Relaxed structures: I41/amd ScVO4(110) on Pmn21 Cu2HgSiS4(110)

2 cells of ScVO4(110) on 1 of Cu2HgSiS4(110), with [001] along [001]; the film is strained by +3.7% and +2.1% in the plane and −3.3% along its normal. The learned potential PET-MAD placed the film on the substrate, for up to three pairs of terminations. DFT then relaxed up to 6 Å on each side of the interface, with the rest of the substrate held and the rest of the film rigid, and the same atoms of each slab alone.

The interface (20 Cu, 10 Hg, 64 O, 40 S, 16 Sc, 10 Si and 16 V atoms), relaxed in r2SCAN+rVV10:
176
Lattice="6.249 0 0 0 9.9333 0 0 0 56" pbc="T T F"
S 2.653 6.354 6.511
Hg 0.293 6.778 7.027
S 5.318 8.932 7.007
Cu 3.236 8.271 7.503
S 2.356 3.084 7.623
Si 3.094 4.982 8.105
S 5.25 4.908 8.203
Cu 0.268 3.074 8.303
S 2.049 9.687 8.711
Si 6.173 9.505 8.877
S 5.309 1.482 9.249
Cu 3.021 1.746 9.319
S 2.293 5.674 10.001
Cu 0.012 5.895 10.019
S 5.701 8.095 10.439
Hg 3.151 8.056 10.458
Hg 0.061 2.349 11.47
S 2.575 2.302 11.479
Cu 3.132 4.486 11.774
S 5.402 4.717 11.843
Cu 0.008 8.818 12.523
S 2.277 8.924 12.739
Si 3.1 0.942 13.049
S 5.23 0.814 13.199
S 2.106 5.47 13.566
Si 6.225 5.343 13.716
S 5.402 7.294 14.026
Cu 3.132 7.399 14.242
S 2.277 1.568 14.922
Cu 0.008 1.798 14.991
S 5.702 3.997 15.305
Hg 3.166 3.953 15.358
Hg 0.042 8.116 16.306
S 2.578 8.071 16.359
Cu 3.132 0.337 16.673
S 5.402 0.568 16.742
Cu 0.008 4.669 17.422
S 2.277 4.775 17.638
Si 3.1 6.726 17.947
S 5.23 6.598 18.098
S 2.106 1.321 18.465
Si 6.225 1.194 18.615
S 5.402 3.145 18.924
Cu 3.132 3.25 19.141
S 2.277 7.352 19.821
Cu 0.008 7.583 19.89
S 5.702 9.782 20.204
Hg 3.166 9.737 20.257
Hg 0.042 3.967 21.205
S 2.578 3.922 21.258
Cu 3.132 6.121 21.572
S 5.402 6.352 21.641
Cu 0.008 0.52 22.321
S 2.277 0.626 22.537
Si 3.1 2.577 22.846
S 5.23 2.449 22.997
S 2.106 7.106 23.364
Si 6.225 6.978 23.514
S 5.402 8.929 23.823
Cu 3.132 9.034 24.039
S 2.277 3.203 24.72
Cu 0.008 3.434 24.788
Hg 3.172 5.581 25.118
S 5.69 5.622 25.092
Hg 0.007 9.807 26.105
S 2.54 9.721 26.166
Cu 3.148 1.983 26.499
S 5.414 2.244 26.541
Cu 6.146 6.203 27.263
S 2.171 6.416 27.368
Si 3.026 8.324 27.731
S 5.151 8.184 27.787
S 2.152 2.993 28.282
Cu 3.389 4.828 28.294
Si 0.003 2.955 28.399
S 5.48 4.829 28.94
Cu 6.218 9.264 29.406
Hg 3.377 1.147 29.57
S 2.17 8.915 29.64
S 5.84 1.513 29.921
O 4.912 8.825 30.98
O 1.078 3.898 31.404
O 3.68 2.656 31.497
O 0.562 6.986 31.575
V 5.533 7.917 32.187
Sc 5.64 2.941 32.279
V 2.27 3.172 32.33
Sc 2.155 7.882 32.531
O 4.126 7.068 32.933
O 1.17 1.988 33.058
O 0.324 8.937 33.184
O 2.917 4.218 33.463
O 2.82 9.588 33.508
O 5.721 4.604 33.589
O 4.988 1.494 33.67
O 1.818 6.516 33.949
V 3.819 0.571 34.533
Sc 3.845 5.67 34.542
Sc 0.668 0.589 34.551
V 0.6 5.475 34.591
O 2.66 1.481 35.422
O 5.732 6.481 35.414
O 4.84 9.524 35.47
O 1.469 4.531 35.642
O 0.148 2.067 35.991
O 4.196 3.984 35.986
O 3.333 7.077 36.025
O 1.116 8.941 35.951
Sc 2.171 3.028 36.888
V 5.294 3.028 36.894
V 2.17 7.995 36.894
Sc 5.296 7.994 36.888
O 4.186 2.093 37.807
O 0.155 3.963 37.808
O 1.061 7.06 37.807
O 3.279 8.93 37.808
O 1.719 1.477 38.285
O 2.623 4.577 38.286
O 4.844 6.444 38.285
O 5.748 9.544 38.286
V 0.608 0.544 39.2
Sc 3.735 0.545 39.206
Sc 0.611 5.511 39.206
V 3.733 5.51 39.2
O 5.751 1.455 40.131
O 4.836 4.598 40.13
O 2.626 6.421 40.131
O 1.712 9.565 40.13
O 3.274 2.115 40.596
O 1.063 3.937 40.593
O 0.15 7.082 40.596
O 4.187 8.903 40.593
V 2.17 3.028 41.525
Sc 5.296 3.028 41.519
Sc 2.171 7.994 41.519
V 5.294 7.995 41.525
O 1.061 2.093 42.439
O 3.279 3.963 42.439
O 4.186 7.06 42.439
O 0.155 8.93 42.439
O 4.844 1.477 42.916
O 5.748 4.577 42.917
O 1.719 6.444 42.916
O 2.623 9.544 42.917
Sc 0.611 0.545 43.838
V 3.733 0.544 43.831
V 0.608 5.51 43.831
Sc 3.735 5.511 43.838
O 1.743 4.59 44.733
O 4.868 9.556 44.733
O 2.633 1.474 44.755
O 5.757 6.441 44.755
O 0.074 2.13 45.15
O 3.199 7.096 45.15
O 4.194 3.945 45.279
O 1.07 8.912 45.279
V 5.33 3.027 46.167
Sc 2.228 3.083 46.16
V 2.206 7.993 46.167
Sc 5.353 8.05 46.16
O 0.207 4.051 46.963
O 3.332 9.017 46.963
O 4.236 2.053 47.114
O 1.112 7.019 47.114
O 1.365 1.705 47.455
O 4.49 6.672 47.455
O 2.774 4.405 47.699
O 5.899 9.371 47.699
Sc 4.099 0.441 48.343
Sc 0.974 5.408 48.343
V 0.786 0.569 48.547
V 3.91 5.536 48.547
O 2.26 0.1 49.306
O 5.385 5.066 49.306
O 5.753 1.187 49.468
O 2.628 6.154 49.468

The strained slab of I41/amd ScVO4(110) alone (64 O, 16 Sc and 16 V atoms), relaxed in r2SCAN+rVV10:
96
Lattice="6.249 0 0 0 9.9333 0 0 0 32" pbc="T T F"
O 3.266 2.382 6.908
O 0.142 7.348 6.909
O 0.517 3.482 7.072
O 3.642 8.448 7.072
V 1.986 3.006 7.833
V 5.111 7.972 7.833
Sc 4.916 3.129 8.012
Sc 1.792 8.095 8.012
O 3.119 4.132 8.68
O 6.244 9.098 8.679
O 1.408 1.875 8.931
O 4.532 6.842 8.932
O 4.785 1.518 9.26
O 1.661 6.485 9.261
O 5.67 4.492 9.412
O 2.545 9.458 9.412
Sc 0.528 0.498 10.212
V 3.676 0.549 10.2
V 0.551 5.516 10.201
Sc 3.653 5.465 10.212
O 1.681 4.587 11.088
O 4.806 9.554 11.087
O 2.691 1.452 11.223
O 5.815 6.419 11.223
O 0.126 2.099 11.608
O 4.141 3.958 11.629
O 3.25 7.066 11.608
O 1.016 8.924 11.629
Sc 2.155 3.034 12.522
V 5.278 3.035 12.528
V 2.153 8.002 12.528
Sc 5.279 8.001 12.522
O 4.169 2.1 13.442
O 0.138 3.97 13.442
O 1.045 7.067 13.442
O 3.263 8.937 13.442
O 1.703 1.484 13.919
O 2.607 4.584 13.92
O 4.827 6.451 13.919
O 5.731 9.551 13.92
V 0.592 0.551 14.834
Sc 3.719 0.552 14.841
Sc 0.594 5.518 14.841
V 3.716 5.517 14.834
O 5.734 1.462 15.765
O 4.82 4.605 15.765
O 2.61 6.428 15.765
O 1.695 9.572 15.765
O 3.258 2.122 16.23
O 1.046 3.944 16.227
O 0.133 7.089 16.23
O 4.171 8.91 16.227
V 2.153 3.035 17.16
Sc 5.279 3.034 17.154
Sc 2.155 8.001 17.154
V 5.278 8.002 17.16
O 1.045 2.1 18.073
O 3.263 3.97 18.074
O 4.169 7.067 18.073
O 0.138 8.937 18.074
O 4.827 1.484 18.551
O 5.731 4.584 18.552
O 1.703 6.451 18.551
O 2.607 9.551 18.552
Sc 0.594 0.552 19.472
V 3.716 0.551 19.466
V 0.592 5.517 19.466
Sc 3.719 5.518 19.472
O 2.616 1.481 20.389
O 1.727 4.597 20.368
O 5.741 6.448 20.389
O 4.851 9.563 20.368
O 0.058 2.136 20.784
O 3.182 7.103 20.784
O 4.178 3.952 20.914
O 1.054 8.918 20.914
V 5.314 3.034 21.802
Sc 2.212 3.09 21.794
V 2.189 8 21.802
Sc 5.336 8.057 21.794
O 0.191 4.058 22.598
O 3.315 9.024 22.598
O 4.22 2.06 22.748
O 1.095 7.026 22.748
O 1.349 1.712 23.089
O 4.473 6.679 23.089
O 2.758 4.411 23.334
O 5.882 9.378 23.334
Sc 4.082 0.448 23.978
Sc 0.958 5.414 23.978
V 0.769 0.576 24.181
V 3.894 5.542 24.181
O 2.244 0.107 24.94
O 5.368 5.073 24.94
O 5.736 1.194 25.102
O 2.612 6.161 25.102
